Relaxed surfaces of TlYW2O8 (I-4)

Miller indices refer to the conventional cell with roughly a = 5.3 Å, c = 12.0 Å. A slab's termination, or an adsorbate's site, needn't be the most stable one. Unless it was free, the lattice is the bulk crystal's, which may come from another functional.

A (112) slab (32 O, 4 Tl, 8 W and 4 Y atoms), relaxed in r2SCAN with the first 21 atoms held:
48
Lattice="7.012 0 0 0 7.6456 0 0 0 28.4075" pbc="T T F"
O 6.558 3.351 12.047
O 3.789 2.45 12.446
Tl 4.928 0 12.624
Y 1.422 1.911 12.624
W 4.928 3.823 12.624
W 1.422 5.734 12.624
O 2.282 7.271 12.919
O 2.041 4.198 13.291
O 6.856 5.956 13.431
O 6.448 1.69 14.059
O 5.062 4.295 14.348
O 2.219 1.373 14.859
O 4.474 7.173 15.252
O 1.704 6.273 15.651
W 2.844 0 15.829
W 6.35 1.911 15.829
Tl 2.844 3.823 15.829
Y 6.35 5.734 15.829
O 0.198 3.448 16.124
O 6.969 0.375 16.495
O 4.772 2.133 16.636
O 2.394 2.106 7.768
O 6.634 1.092 8.542
Tl 6.939 3.63 8.653
O 1.669 6.777 8.676
W 3.142 2.211 9.312
O 4.127 3.75 9.258
O 5.808 6.193 9.375
W 0.158 7.378 9.473
Y 3.563 5.976 9.677
O 3.878 0.615 9.761
O 1.812 2.536 10.46
O 1.448 5.485 10.858
O 0.369 0.362 11.159
O 4.249 5.196 11.685
O 4.531 5.537 17.222
O 2.921 0.463 17.546
O 0.057 5.255 18.039
O 2.252 2.951 18.746
Y 4.262 1.976 18.81
O 6.471 2.462 18.794
W 0.659 3.824 19.017
W 4.149 5.771 18.956
O 2.41 5.688 19.111
Tl 0.628 7.53 19.411
O 4.729 7.414 19.553
O 4.672 4.272 19.742
O 0.559 4.237 20.671

A (114) slab (40 O, 5 Tl, 10 W and 5 Y atoms), relaxed in r2SCAN with the first 30 atoms held:
60
Lattice="7.6456 0 0 3.8228 9.6441 0 0 0 29.092" pbc="T T F"
O 5.513 8.164 11.853
O 7.173 6.167 12.122
O 8.02 0.989 12.181
O 5.195 2.567 12.235
O 9.778 7.57 12.31
O 3.448 0.639 12.451
W 3.823 3.583 12.781
Tl 7.646 3.583 12.781
O 4.295 5.312 12.779
Y 5.734 6.89 13.946
W 9.557 6.89 13.946
O 6.273 0.285 13.989
O 9.336 5.134 14.183
O 3.351 3.136 14.452
O 8.02 7.603 14.511
O 5.956 4.539 14.64
O 5.195 9.181 14.565
O 3.448 7.252 14.781
Tl 3.823 0.552 15.111
W 7.646 0.552 15.111
O 8.118 2.282 15.109
Y 1.911 3.859 16.276
W 5.734 3.859 16.276
O 6.273 6.899 16.32
O 5.513 2.103 16.513
O 7.173 0.106 16.782
O 4.198 4.572 16.841
O 9.018 6.15 16.895
O 2.133 1.509 16.97
O 7.271 4.221 17.111
O 5.742 1.977 7.189
W 5.776 2.496 8.814
O 7.391 3.297 9.08
O 4.183 3.39 9.124
O 6.486 6.37 9.397
Y 1.943 3.286 9.544
O 5.862 1.029 9.822
O 1.994 0.94 9.94
O 9.127 5.464 9.991
Tl 4.05 6.677 10.066
O 8.206 8.365 10.427
W 7.802 6.625 10.507
W 1.898 0.278 11.601
O 2.474 3.284 11.628
Y 5.579 0.208 11.83
W 7.65 7.148 17.494
O 8.474 8.77 17.69
Tl 3.791 7.067 18.032
O 5.843 8.696 18.32
Y 5.749 0.934 18.46
O 2.244 3.629 18.549
W 1.914 0.774 18.576
O 7.297 6.461 19.047
O 5.345 2.941 19.21
O 7.91 1.121 19.283
O 3.436 1.17 19.439
W 3.694 3.687 19.707
O 4.11 5.376 19.858
Tl 7.62 4.153 20.171
O 3.143 3.263 21.279

A (118) slab (64 O, 8 Tl, 16 W and 8 Y atoms), relaxed in r2SCAN with the first 44 atoms held:
96
Lattice="7.6456 0 0 3.8228 16.3821 0 0 0 27.6422" pbc="T T F"
W 3.823 0.65 11.545
Tl 7.646 0.65 11.545
O 7.173 3.315 11.648
O 8.02 11.149 11.603
O 3.448 10.736 11.762
O 10.096 13.527 11.765
O 4.295 2.309 12.034
O 5.513 5.306 11.958
O 5.195 12.646 12.104
O 2.133 4.607 12.227
Y 1.911 7.057 12.231
W 5.734 7.057 12.231
W 3.823 13.464 12.917
Tl 7.646 13.464 12.917
O 4.198 7.58 12.975
O 7.173 16.129 13.019
O 7.271 7.167 13.134
O 6.273 9.959 13.137
O 1.69 1.738 13.33
O 4.295 15.123 13.406
O 9.018 9.078 13.476
O 5.956 1.039 13.599
W 1.911 3.489 13.602
Y 5.734 3.489 13.602
O 8.02 4.012 14.347
Tl 3.823 9.896 14.288
W 7.646 9.896 14.288
O 3.351 12.561 14.391
O 3.448 3.599 14.505
O 2.45 6.391 14.509
O 9.336 14.552 14.702
O 5.195 5.51 14.847
O 8.118 11.555 14.778
O 5.956 13.852 14.971
Y 5.734 16.303 14.974
W 9.557 16.303 14.974
O 4.198 0.444 15.718
W 3.823 6.328 15.66
Tl 7.646 6.328 15.66
O 7.173 8.992 15.763
O 7.271 0.031 15.877
O 6.273 2.823 15.88
O 4.295 7.986 16.149
O 5.513 10.984 16.074
O 5.719 13.532 7.047
Tl 7.187 6.727 7.55
O 2.055 7.833 8.008
O 4.778 7.284 8.091
W 5.714 13.501 8.752
W 3.454 7.923 9.035
O 6.394 4.653 9.098
O 5.802 11.785 9.25
O 4.111 14.224 9.309
O 7.307 14.189 9.305
O 1.336 3.789 9.438
O 9.563 11.822 9.444
O 3.88 9.647 9.507
Y 9.528 14.085 9.704
Tl 3.855 4.141 9.773
W 7.65 4.474 10.319
O 2.48 0.767 10.463
O 3.284 6.8 10.483
O 9.182 8.902 10.57
O 8.939 16.062 10.702
O 8.051 6.167 10.831
O 5.907 8.176 10.849
W 9.543 10.628 10.792
Y 5.505 10.45 10.916
O 1.46 1.916 16.112
Y 9.499 12.793 16.28
W 5.603 12.784 16.363
W 7.757 2.773 16.932
O 4.018 13.134 17.131
O 6.024 15.411 17.102
O 3.29 5.561 17.16
O 9.47 10.653 17.229
Tl 3.97 2.566 17.413
Y 5.66 9.19 17.374
O 7.046 12.826 17.38
O 8.609 4.254 17.623
O 9.065 14.493 17.562
O 5.941 4.545 17.917
W 7.475 15.208 18.238
O 7.339 1.812 18.308
O 6.044 7.321 18.384
O 9.452 7.8 18.431
W 2.286 9.568 18.591
Tl 3.711 15.561 18.712
O 4.132 0.421 18.764
O 4.072 9.703 18.77
Y 1.969 5.669 18.961
W 5.868 5.724 19.18
O 6.912 14.443 19.669
O 4.189 5.587 19.894
O 7.447 5.553 20.04
O 9.181 10.164 20.005
